Relaxed structures from a DFT study of a Ga dangling bond (backed by three N) near the interface of SiO2 on the polar faces of GaN

They can include metastable forms and reference structures, such as a clean host or a free molecule. Learned potentials proposed many of the starting structures, and made any amorphous part.

A reaction's end (Ga79H7N75O74Si33, net moment 1 μB), relaxed in r2SCAN:
268
Lattice="11.4786 0 0 -0.4415 11.4701 0 0.483 -0.349 25.1699" pbc="T T T"
N 2.297 8.848 0.428
N 8.452 7.206 0.503
N 4.587 11.111 0.599
N 9.372 4.184 0.692
N 6.243 4.88 0.742
N 3.218 5.733 0.709
N 0.111 6.481 0.708
N 5.405 8.009 0.68
N 1.878 0.458 0.842
N 1.001 3.468 0.842
N 10.701 9.561 0.817
N 7.711 10.352 0.834
N 10.305 1.189 0.9
N 7.187 1.923 0.892
N 4.103 2.722 0.964
Ga 10.245 7.734 1.25
Ga 4.066 9.344 1.215
Ga 3.71 0.881 1.344
Ga 8.007 5.434 1.265
Ga 1.874 7.06 1.259
Ga 7.19 8.547 1.325
Ga 1.02 10.085 1.313
Ga 6.751 0.111 1.384
Ga 8.966 2.431 1.43
Ga 2.755 3.995 1.431
Ga 11.114 4.739 1.357
Ga 4.991 6.201 1.37
Ga 0.555 1.702 1.495
Ga 5.873 3.185 1.525
Ga 9.444 10.887 1.486
N 1.888 7.036 3.241
N 10.237 7.767 3.237
N 4.082 9.307 3.214
N 6.742 0.113 3.342
N 3.669 0.881 3.323
N 11.133 4.717 3.314
N 8.045 5.49 3.253
N 4.975 6.249 3.311
N 7.176 8.53 3.278
N 1.009 10.057 3.273
N 0.57 1.67 3.413
N 8.937 2.431 3.38
N 5.859 3.184 3.438
N 2.756 3.97 3.363
N 9.402 10.837 3.406
Ga 3.206 5.762 3.946
Ga 0.108 6.517 3.898
Ga 8.493 7.254 3.936
Ga 5.402 8.04 3.928
Ga 2.339 8.803 3.925
Ga 10.725 9.532 3.939
Ga 1.901 0.366 3.953
Ga 10.272 1.16 4.013
Ga 7.18 1.89 4.012
Ga 4.073 2.67 3.997
Ga 0.988 3.468 3.989
Ga 9.359 4.231 3.958
Ga 6.302 4.991 3.984
Ga 7.623 10.307 3.976
Ga 4.534 11.069 3.954
N 1.882 0.357 5.9
N 7.164 1.896 5.949
N 4.068 2.675 5.947
N 0.984 3.45 5.919
N 9.35 4.228 5.907
N 6.287 4.99 5.933
N 3.219 5.744 5.893
N 0.115 6.513 5.871
N 8.488 7.262 5.9
N 5.412 8.031 5.904
N 2.344 8.803 5.887
N 10.723 9.541 5.889
N 7.619 10.307 5.933
N 4.536 11.069 5.914
N 10.266 1.144 5.953
Ga 3.64 0.868 6.54
Ga 0.575 1.649 6.537
Ga 8.931 2.431 6.543
Ga 2.741 3.975 6.549
Ga 11.127 4.721 6.512
Ga 1.898 7.014 6.505
Ga 10.252 7.776 6.533
Ga 6.737 0.11 6.581
Ga 5.85 3.199 6.555
Ga 8.038 5.494 6.594
Ga 4.966 6.255 6.588
Ga 7.173 8.532 6.581
Ga 4.102 9.297 6.578
Ga 0.998 10.052 6.55
Ga 9.399 10.808 6.554
N 11.113 4.705 8.449
N 1.926 7.003 8.441
N 6.739 0.114 8.541
N 3.627 0.867 8.482
N 0.587 1.636 8.475
N 8.921 2.426 8.472
N 5.843 3.206 8.502
N 2.713 3.976 8.497
N 10.24 7.774 8.488
N 0.993 10.037 8.509
N 9.416 10.798 8.507
N 8.014 5.491 8.559
N 4.962 6.249 8.568
N 7.179 8.537 8.551
N 4.118 9.299 8.556
Ga 4.052 2.678 9.036
Ga 0.143 6.502 8.989
Ga 10.276 1.155 9.054
Ga 7.165 1.922 9.137
Ga 0.936 3.426 9.117
Ga 9.353 4.2 9.127
Ga 2.323 8.767 9.125
Ga 1.875 0.347 9.176
Ga 3.194 5.728 9.207
Ga 8.493 7.263 9.212
Ga 5.442 8.01 9.229
Ga 10.728 9.52 9.199
Ga 7.657 10.326 9.187
Ga 4.515 11.12 9.165
Ga 6.254 4.961 9.252
N 10.284 1.184 10.937
N 4.016 2.696 10.925
N 0.209 6.513 10.858
N 1.875 0.297 11.127
N 7.147 1.937 11.078
N 0.849 3.425 11.097
N 9.337 4.193 11.07
N 2.372 8.751 11.071
N 7.723 10.364 11.135
N 3.199 5.659 11.204
N 8.486 7.254 11.196
N 10.763 9.459 11.24
N 4.483 11.159 11.167
N 6.212 4.938 11.267
N 5.46 8.028 11.26
Ga 4.106 9.335 11.502
Ga 2.646 3.83 11.591
Ga 11.084 4.834 11.559
Ga 6.765 0.158 11.719
Ga 8.946 2.388 11.677
Ga 5.742 3.092 11.723
Ga 10.332 7.586 11.672
Ga 9.542 10.908 11.692
Ga 3.582 1.045 11.802
Ga 0.537 1.543 11.804
Ga 8.012 5.43 11.795
Ga 1.867 6.986 11.823
Ga 7.258 8.618 11.91
Ga 1.079 9.994 11.856
Ga 4.916 6.235 11.993
O 2.224 2.156 12.965
O 10.638 6.054 13.047
O 10.96 0.271 13.227
O 5.011 2.158 13.229
O 6.673 -0.106 13.476
O 8.985 2.01 13.456
H 1.265 4.368 13.534
H 1.467 5.093 13.525
O 8.215 5.283 13.591
O 1.525 9.806 13.611
O 7.386 8.967 13.707
O 4.812 6.315 13.827
H 2.384 2.23 13.922
Si 9.849 0.927 14.277
Si 9.639 5.587 14.254
Si 7.081 10.394 14.43
Si 5.039 2.509 14.814
O 3.195 8.1 14.836
O 8.504 11.145 14.806
O 6.109 3.723 14.937
Si 2.412 9.524 14.91
O 10.233 4.284 14.99
O 3.559 10.685 14.969
Si 3.954 6.702 15.139
O 3.533 3.016 15.241
O 9.66 6.85 15.274
O 2.8 5.547 15.372
O 10.628 1.696 15.48
O 6.106 10.292 15.74
O 5.415 1.266 15.766
O 1.043 3.488 15.786
Si 10.932 3.212 15.973
Si 2.539 4.072 15.988
Si 4.743 11.137 15.989
O 7.399 5.915 16.058
Si 6.83 4.387 16.217
O 1.555 9.556 16.27
Si 8.568 7.002 16.443
O 4.791 6.829 16.563
O 8.235 8.58 16.645
O 7.958 3.36 16.733
O 10.541 9.93 16.866
O 5.679 4.506 17.359
O 10.389 3.362 17.509
Si 0.536 9.617 17.498
Si 9.058 9.707 17.49
O 4.232 10.858 17.498
O 2.766 4.123 17.556
O 8.153 11.033 17.694
Si 5.31 6.001 17.889
O 9.162 6.527 17.873
Si 8.856 3.247 18.086
O 0.545 8.193 18.295
O 0.985 10.813 18.518
O 6.646 6.512 18.699
O 8.582 1.869 18.867
Si 4.9 -0.141 19.031
Si 8.04 0.354 19.013
Si 2.811 4.907 18.958
O 4.114 5.879 18.966
O 9.393 9.225 19.009
O 8.398 4.426 19.111
Si 8.178 6.036 19.07
O 6.449 0.292 19.151
O 1.502 5.832 19.177
O 4.032 1.208 19.293
Si 1.02 7.326 19.585
Si 1.236 -0.108 20.042
O 2.939 3.704 20.005
O 4.048 10.08 20.007
O 2.292 8.082 20.231
O 1.672 1.437 20.258
Si 3.152 2.134 20.302
Si 9.469 10.134 20.357
O 8.182 11.107 20.353
O 10.73 11.139 20.439
O 8.631 6.684 20.467
O 11.268 7.143 20.645
Si 2.893 9.407 20.944
O 1.708 10.504 21.058
Si 9.816 7.397 21.309
O 9.553 8.989 21.482
O 3.963 2.201 21.692
O 5.356 0.035 22.328
O 3.257 8.947 22.466
Si 4.838 1.467 22.816
O 9.69 6.768 22.825
O 5.737 8.95 23.398
O 4.926 4.466 23.495
O 11.063 4.582 23.53
O 1.138 7.634 23.485
O 6.051 2.229 23.585
O 9.778 2.223 23.606
O 8.366 4.413 23.619
O 2.33 5.03 23.55
O 6.981 6.558 23.643
O 1.12 1.182 23.72
O 7.786 -0.252 23.792
O 4.277 6.903 23.789
O 8.324 8.633 23.809
Si 2.295 8.696 23.771
O 9.911 10.65 23.819
Ga 5.6 10.689 23.777
Ga 0.765 5.889 23.918
Si 8.536 7.049 23.931
O 1.63 10.188 23.867
O 3.701 1.013 23.951
Si 9.791 3.762 24.037
Ga 6.608 4 23.965
Ga 10.854 0.89 24.098
Si 3.779 5.374 24.081
Si 5.738 7.55 24.078
Si 8.443 10.165 24.234
Si 2.306 0.267 24.252
H 7.636 1.542 25.036
H 1.495 3.066 24.988
H 11.13 9.333 24.97
H 4.671 2.4 25.119

A reaction's end (Ga79H7N75O74Si33, net moment 1 μB), relaxed in r2SCAN:
268
Lattice="11.4786 0 0 -0.4415 11.4701 0 0.483 -0.349 25.1699" pbc="T T T"
N 2.329 8.877 0.429
N 8.486 7.231 0.511
N 4.625 11.15 0.597
N 9.414 4.211 0.698
N 6.281 4.912 0.739
N 3.253 5.764 0.715
N 0.146 6.507 0.721
N 5.441 8.047 0.683
N 1.921 0.493 0.843
N 1.044 3.499 0.847
N 10.741 9.595 0.822
N 7.753 10.39 0.841
N 10.347 1.217 0.901
N 7.233 1.956 0.89
N 4.149 2.754 0.962
Ga 4.103 9.383 1.211
Ga 8.048 5.46 1.27
Ga 1.911 7.092 1.263
Ga 10.285 7.766 1.256
Ga 7.23 8.582 1.326
Ga 1.061 10.12 1.317
Ga 6.791 0.147 1.385
Ga 3.752 0.915 1.35
Ga 9.013 2.461 1.438
Ga 2.798 4.025 1.435
Ga 11.154 4.766 1.367
Ga 5.032 6.235 1.367
Ga 0.596 1.734 1.499
Ga 5.919 3.218 1.523
Ga 9.487 10.919 1.494
N 1.939 7.076 3.243
N 10.292 7.807 3.244
N 4.135 9.348 3.211
N 6.799 0.152 3.344
N 3.721 0.92 3.328
N 11.187 4.751 3.324
N 8.105 5.522 3.258
N 5.033 6.285 3.307
N 7.235 8.567 3.277
N 1.062 10.1 3.277
N 0.625 1.708 3.417
N 8.998 2.466 3.388
N 5.919 3.219 3.435
N 2.81 4.007 3.366
N 9.461 10.877 3.416
Ga 3.261 5.803 3.94
Ga 0.162 6.553 3.901
Ga 8.55 7.288 3.939
Ga 5.459 8.08 3.917
Ga 2.392 8.845 3.922
Ga 1.954 0.408 3.963
Ga 10.333 1.199 4.031
Ga 7.242 1.93 4.016
Ga 4.133 2.71 3.994
Ga 1.044 3.502 3.999
Ga 9.418 4.264 3.974
Ga 6.362 5.026 3.981
Ga 10.783 9.572 3.95
Ga 7.684 10.345 3.976
Ga 4.591 11.108 3.953
N 1.946 0.409 5.915
N 4.143 2.722 5.939
N 1.054 3.489 5.931
N 9.425 4.26 5.928
N 6.365 5.028 5.928
N 3.287 5.796 5.884
N 0.18 6.551 5.872
N 8.559 7.297 5.903
N 5.486 8.076 5.888
N 2.406 8.853 5.881
N 10.796 9.587 5.904
N 7.7 10.348 5.932
N 4.607 11.114 5.914
N 10.345 1.189 5.975
N 7.244 1.941 5.954
Ga 3.712 0.92 6.533
Ga 2.817 4.024 6.536
Ga 11.202 4.762 6.531
Ga 1.961 7.065 6.498
Ga 10.324 7.817 6.537
Ga 6.818 0.152 6.568
Ga 0.647 1.699 6.579
Ga 9.009 2.466 6.575
Ga 5.925 3.24 6.555
Ga 8.114 5.53 6.603
Ga 5.045 6.3 6.565
Ga 7.247 8.573 6.574
Ga 4.17 9.334 6.56
Ga 1.071 10.102 6.564
Ga 9.473 10.856 6.572
N 1.991 7.067 8.428
N 6.839 0.156 8.52
N 3.718 0.928 8.473
N 0.677 1.701 8.539
N 9.013 2.452 8.515
N 5.928 3.246 8.503
N 2.808 4.043 8.47
N 11.203 4.749 8.473
N 5.064 6.297 8.529
N 10.321 7.823 8.489
N 7.268 8.579 8.541
N 4.197 9.331 8.53
N 1.081 10.103 8.532
N 9.503 10.854 8.529
N 8.107 5.522 8.573
Ga 4.126 2.748 9.04
Ga 0.22 6.553 9.004
Ga 10.368 1.191 9.127
Ga 7.238 1.957 9.148
Ga 2.408 8.817 9.131
Ga 4.614 11.153 9.096
Ga 1.99 0.406 9.191
Ga 1.068 3.516 9.15
Ga 9.448 4.23 9.155
Ga 6.332 5.004 9.241
Ga 3.289 5.801 9.162
Ga 8.578 7.305 9.208
Ga 5.529 8.05 9.207
Ga 10.81 9.569 9.206
Ga 7.741 10.363 9.19
N 4.074 2.777 10.925
N 0.283 6.562 10.874
N 10.411 1.2 11.05
N 7.211 1.958 11.099
N 9.44 4.201 11.103
N 3.312 5.82 11.087
N 2.46 8.821 11.084
N 7.804 10.388 11.136
N 4.606 11.177 11.052
N 2.028 0.403 11.194
N 1.032 3.545 11.15
N 8.577 7.288 11.194
N 5.559 8.074 11.233
N 10.854 9.508 11.215
N 6.282 4.976 11.258
Ga 4.215 9.381 11.477
Ga 11.184 4.885 11.61
Ga 6.849 0.162 11.722
Ga 3.818 1.054 11.701
Ga 0.681 1.727 11.65
Ga 9.011 2.404 11.728
Ga 5.798 3.13 11.713
Ga 10.415 7.639 11.669
Ga 2.842 4.055 11.805
Ga 8.088 5.46 11.764
Ga 1.965 7.031 11.777
Ga 9.593 10.889 11.767
Ga 7.333 8.64 11.911
Ga 1.157 10.047 11.852
Ga 4.982 6.3 11.965
O 10.688 6.036 13.091
O 4.92 2 13.173
H 1.737 6.935 13.279
O 6.019 11.093 13.386
O 10.564 -0.143 13.496
O 8.805 1.869 13.458
O 1.102 1.512 13.558
O 8.215 5.29 13.557
O 1.357 9.711 13.623
O 7.434 8.905 13.726
H 0.52 0.752 13.832
O 4.752 6.409 13.79
Si 9.632 5.565 14.247
H 1.091 2.196 14.268
Si 9.547 0.78 14.385
Si 6.88 10.249 14.457
Si 4.937 2.372 14.773
O 6.035 3.583 14.865
Si 2.249 9.464 14.929
O 10.14 4.213 14.965
O 3.067 8.064 14.964
O 3.346 10.67 14.969
O 8.076 11.198 15.049
Si 3.85 6.651 15.107
O 3.463 2.888 15.23
O 2.733 5.432 15.241
O 9.608 6.787 15.309
O 10.442 1.605 15.486
O 0.943 3.321 15.609
O 5.363 1.132 15.713
O 5.826 10.043 15.684
Si 10.81 3.122 15.937
Si 2.442 3.97 15.871
O 7.316 5.8 16.017
Si 4.571 11.028 15.972
Si 6.741 4.269 16.156
O 1.362 9.546 16.265
Si 8.464 6.901 16.434
O 4.689 6.702 16.536
O 8.092 8.47 16.649
O 7.88 3.262 16.698
O 10.361 9.892 16.882
O 5.578 4.375 17.287
O 10.316 3.298 17.484
O 2.535 4.069 17.456
Si 0.366 9.596 17.505
Si 8.883 9.615 17.499
O 4.099 10.802 17.497
O 7.927 10.899 17.718
Si 5.203 5.861 17.848
O 9.048 6.429 17.869
Si 8.773 3.154 18.058
O 0.419 8.174 18.303
O 0.819 10.8 18.516
O 6.531 6.361 18.686
O 8.511 1.766 18.823
Si 2.647 4.816 18.877
O 3.993 5.723 18.905
Si 4.764 -0.177 19.021
Si 7.891 0.283 19.019
O 9.247 9.149 19.015
O 8.311 4.317 19.097
O 1.37 5.781 19.112
Si 8.074 5.926 19.066
O 6.3 0.294 19.167
O 3.871 1.156 19.257
Si 0.922 7.274 19.557
O 2.741 3.611 19.928
O 3.922 10.049 20.003
Si 1.097 -0.188 20.067
O 2.231 7.977 20.196
Si 3.033 2.073 20.304
O 1.574 1.332 20.362
Si 9.326 10.071 20.356
O 8.034 11.039 20.361
O 10.582 11.083 20.448
O 8.545 6.581 20.459
O 11.182 7.101 20.63
Si 2.788 9.32 20.915
O 1.541 10.344 21.034
Si 9.724 7.335 21.285
O 9.423 8.92 21.47
O 3.936 2.202 21.638
O 5.344 0.057 22.321
O 3.222 8.892 22.424
Si 4.836 1.506 22.778
O 9.654 6.746 22.815
O 5.731 8.987 23.398
O 6.068 2.264 23.523
O 4.942 4.491 23.501
O 11.088 4.61 23.532
O 1.113 7.678 23.526
O 9.809 2.245 23.613
O 8.389 4.426 23.63
O 2.351 5.074 23.557
O 1.146 1.204 23.723
O 6.989 6.582 23.653
O 7.814 -0.231 23.788
O 4.299 6.933 23.8
Si 2.306 8.713 23.772
O 8.335 8.652 23.838
Ga 5.623 10.732 23.765
O 9.938 10.667 23.811
O 3.719 1.086 23.945
Ga 0.782 5.92 23.931
Si 8.544 7.065 23.946
O 1.704 10.23 23.857
Si 9.82 3.785 24.043
Ga 6.628 4.022 23.956
Ga 10.883 0.908 24.099
Si 3.802 5.406 24.089
Si 5.757 7.587 24.083
Si 8.472 10.189 24.239
Si 2.345 0.308 24.256
H 7.694 1.574 25.034
H 1.534 3.099 24.993
H 11.167 9.361 24.975
H 4.706 2.425 25.116

A reaction's end (Ga79H7N75O74Si33, net moment 1 μB), relaxed in r2SCAN:
268
Lattice="11.4786 0 0 -0.4415 11.4701 0 0.483 -0.349 25.1699" pbc="T T T"
N 2.3 8.857 0.43
N 8.455 7.211 0.508
N 4.589 11.122 0.598
N 9.376 4.19 0.696
N 6.247 4.888 0.743
N 3.221 5.741 0.711
N 0.115 6.488 0.71
N 5.409 8.018 0.682
N 1.884 0.469 0.84
N 1.006 3.476 0.843
N 10.704 9.57 0.818
N 7.714 10.361 0.836
N 10.308 1.196 0.901
N 7.192 1.931 0.893
N 4.109 2.729 0.963
Ga 4.07 9.354 1.213
Ga 3.714 0.889 1.347
Ga 8.011 5.44 1.269
Ga 1.877 7.068 1.26
Ga 10.249 7.741 1.251
Ga 7.194 8.556 1.326
Ga 1.024 10.096 1.312
Ga 6.754 0.12 1.385
Ga 8.971 2.438 1.435
Ga 2.76 4.002 1.431
Ga 11.118 4.746 1.358
Ga 4.996 6.209 1.371
Ga 0.558 1.71 1.495
Ga 5.878 3.192 1.525
Ga 9.447 10.895 1.487
N 1.894 7.043 3.243
N 10.243 7.774 3.238
N 4.089 9.316 3.213
N 6.749 0.121 3.344
N 3.675 0.889 3.324
N 11.139 4.723 3.315
N 8.053 5.495 3.258
N 4.983 6.256 3.312
N 7.184 8.538 3.279
N 1.015 10.067 3.273
N 0.577 1.678 3.413
N 8.944 2.438 3.385
N 5.866 3.191 3.438
N 2.763 3.977 3.363
N 9.409 10.845 3.408
Ga 3.213 5.768 3.944
Ga 0.113 6.522 3.898
Ga 8.5 7.26 3.937
Ga 5.409 8.049 3.925
Ga 2.346 8.812 3.921
Ga 10.731 9.54 3.939
Ga 1.907 0.375 3.956
Ga 10.28 1.168 4.019
Ga 7.187 1.898 4.018
Ga 4.081 2.677 3.997
Ga 0.995 3.474 3.99
Ga 9.368 4.237 3.965
Ga 6.31 4.995 3.986
Ga 7.63 10.316 3.977
Ga 4.541 11.077 3.955
N 1.89 0.367 5.905
N 4.078 2.682 5.945
N 0.995 3.457 5.92
N 9.364 4.231 5.916
N 6.298 4.992 5.937
N 3.229 5.749 5.894
N 0.121 6.514 5.872
N 8.496 7.265 5.9
N 5.422 8.04 5.902
N 2.353 8.81 5.881
N 10.73 9.547 5.888
N 7.63 10.317 5.934
N 4.545 11.078 5.915
N 10.278 1.153 5.959
N 7.173 1.904 5.956
Ga 3.65 0.878 6.544
Ga 0.585 1.661 6.548
Ga 2.752 3.976 6.548
Ga 11.141 4.722 6.525
Ga 1.903 7.022 6.494
Ga 10.261 7.781 6.533
Ga 1.006 10.057 6.545
Ga 6.746 0.117 6.585
Ga 8.941 2.435 6.555
Ga 5.856 3.203 6.567
Ga 8.05 5.497 6.598
Ga 4.98 6.263 6.576
Ga 7.186 8.54 6.578
Ga 4.11 9.307 6.575
Ga 9.41 10.817 6.559
N 1.93 7.012 8.429
N 6.749 0.121 8.544
N 3.639 0.88 8.484
N 0.603 1.656 8.488
N 8.933 2.427 8.484
N 5.845 3.207 8.517
N 2.728 3.982 8.496
N 11.134 4.701 8.466
N 10.251 7.775 8.486
N 7.196 8.545 8.545
N 1.003 10.037 8.497
N 9.433 10.808 8.513
N 8.029 5.49 8.563
N 4.985 6.259 8.558
N 4.127 9.309 8.55
Ga 0.151 6.504 8.993
Ga 10.297 1.164 9.074
Ga 7.175 1.926 9.149
Ga 4.053 2.685 9.07
Ga 9.37 4.199 9.139
Ga 2.334 8.774 9.119
Ga 1.885 0.348 9.162
Ga 0.969 3.438 9.16
Ga 3.209 5.736 9.151
Ga 8.504 7.266 9.208
Ga 5.457 8.027 9.218
Ga 10.741 9.522 9.199
Ga 7.671 10.335 9.189
Ga 4.524 11.132 9.167
Ga 6.267 4.963 9.254
N 0.225 6.513 10.859
N 10.318 1.193 10.961
N 3.991 2.715 10.963
N 1.884 0.281 11.09
N 7.154 1.942 11.09
N 9.361 4.188 11.08
N 3.245 5.768 11.133
N 2.383 8.752 11.059
N 7.738 10.374 11.134
N 0.912 3.444 11.162
N 8.499 7.251 11.191
N 5.486 8.059 11.239
N 10.776 9.451 11.232
N 4.486 11.173 11.165
N 6.222 4.94 11.265
Ga 4.114 9.349 11.492
Ga 11.111 4.83 11.584
Ga 6.771 0.161 11.728
Ga 8.961 2.384 11.693
Ga 5.739 3.091 11.738
Ga 2.697 3.899 11.71
Ga 10.342 7.58 11.663
Ga 9.556 10.903 11.702
Ga 3.57 1.039 11.83
Ga 0.58 1.536 11.82
Ga 8.027 5.426 11.789
Ga 1.879 7.001 11.786
Ga 1.09 9.997 11.846
Ga 7.28 8.627 11.904
Ga 4.959 6.276 11.969
O 2.16 1.886 13.053
O 10.656 6.025 13.056
O 5.017 2.135 13.237
H 2.901 4.534 13.205
O 10.914 0.188 13.251
H 1.681 6.968 13.296
O 6.653 -0.163 13.472
O 8.964 1.966 13.463
O 8.21 5.289 13.584
O 1.561 9.791 13.593
O 7.422 8.945 13.703
O 4.845 6.41 13.793
H 2.226 1.942 14.017
Si 9.826 0.883 14.29
Si 9.638 5.57 14.252
Si 7.072 10.356 14.437
Si 5.043 2.473 14.826
O 6.093 3.711 14.946
O 3.198 8.108 14.931
Si 2.409 9.528 14.921
O 8.462 11.134 14.856
O 10.197 4.251 14.982
O 3.546 10.697 14.981
Si 3.962 6.696 15.112
O 2.829 5.483 15.209
O 3.542 2.94 15.29
O 9.66 6.828 15.278
O 10.632 1.665 15.468
O 1.036 3.475 15.705
O 6.083 10.227 15.733
O 5.463 1.234 15.768
Si 10.931 3.187 15.944
Si 2.533 4.048 15.918
Si 4.749 11.112 15.994
O 7.399 5.882 16.069
Si 6.831 4.353 16.228
O 1.514 9.591 16.256
Si 8.565 6.977 16.445
O 4.77 6.741 16.553
O 8.221 8.553 16.647
O 7.967 3.325 16.725
O 10.51 9.93 16.873
O 5.696 4.454 17.388
O 10.407 3.338 17.489
O 2.722 4.221 17.483
Si 0.511 9.628 17.496
Si 9.029 9.689 17.494
O 4.244 10.837 17.505
O 8.108 11.003 17.702
Si 5.308 5.952 17.896
O 9.164 6.514 17.877
Si 8.874 3.222 18.073
O 0.539 8.202 18.291
O 0.958 10.821 18.519
O 6.644 6.48 18.7
O 8.603 1.847 18.86
Si 2.787 4.915 18.927
Si 4.894 -0.149 19.035
Si 8.025 0.346 19.019
O 4.112 5.855 18.976
O 9.372 9.212 19.013
O 8.415 4.402 19.098
Si 8.18 6.011 19.068
O 6.433 0.316 19.169
O 1.486 5.839 19.18
O 4 1.185 19.28
Si 1.01 7.335 19.582
O 2.903 3.675 19.931
Si 1.217 -0.118 20.05
O 4.048 10.073 20.014
O 2.29 8.077 20.227
O 1.653 1.425 20.28
Si 3.133 2.122 20.287
Si 9.448 10.122 20.361
O 8.164 11.098 20.359
O 8.629 6.655 20.469
O 10.713 11.12 20.452
O 11.259 7.156 20.644
Si 2.889 9.401 20.942
O 1.698 10.49 21.054
Si 9.804 7.389 21.309
O 9.522 8.976 21.485
O 3.966 2.219 21.665
O 5.343 0.046 22.327
O 3.256 8.942 22.464
Si 4.831 1.486 22.801
O 9.688 6.768 22.828
O 5.736 8.962 23.401
O 4.926 4.474 23.497
O 11.068 4.587 23.534
O 1.133 7.645 23.493
O 6.051 2.24 23.57
O 9.775 2.23 23.609
O 8.369 4.423 23.624
O 2.331 5.043 23.551
O 6.981 6.565 23.645
O 1.116 1.188 23.72
O 7.787 -0.246 23.791
O 4.28 6.912 23.792
O 8.323 8.637 23.819
Si 2.296 8.703 23.772
Ga 5.598 10.703 23.772
O 9.91 10.655 23.819
O 3.692 1.044 23.939
Ga 0.765 5.898 23.92
Si 8.536 7.051 23.936
O 1.642 10.201 23.864
Si 9.793 3.769 24.041
Ga 6.609 4.008 23.964
Ga 10.851 0.896 24.099
Si 3.781 5.384 24.083
Si 5.741 7.56 24.08
Si 2.308 0.281 24.249
Si 8.443 10.171 24.235
H 7.645 1.55 25.037
H 1.498 3.074 24.989
H 11.132 9.34 24.972
H 4.675 2.405 25.118
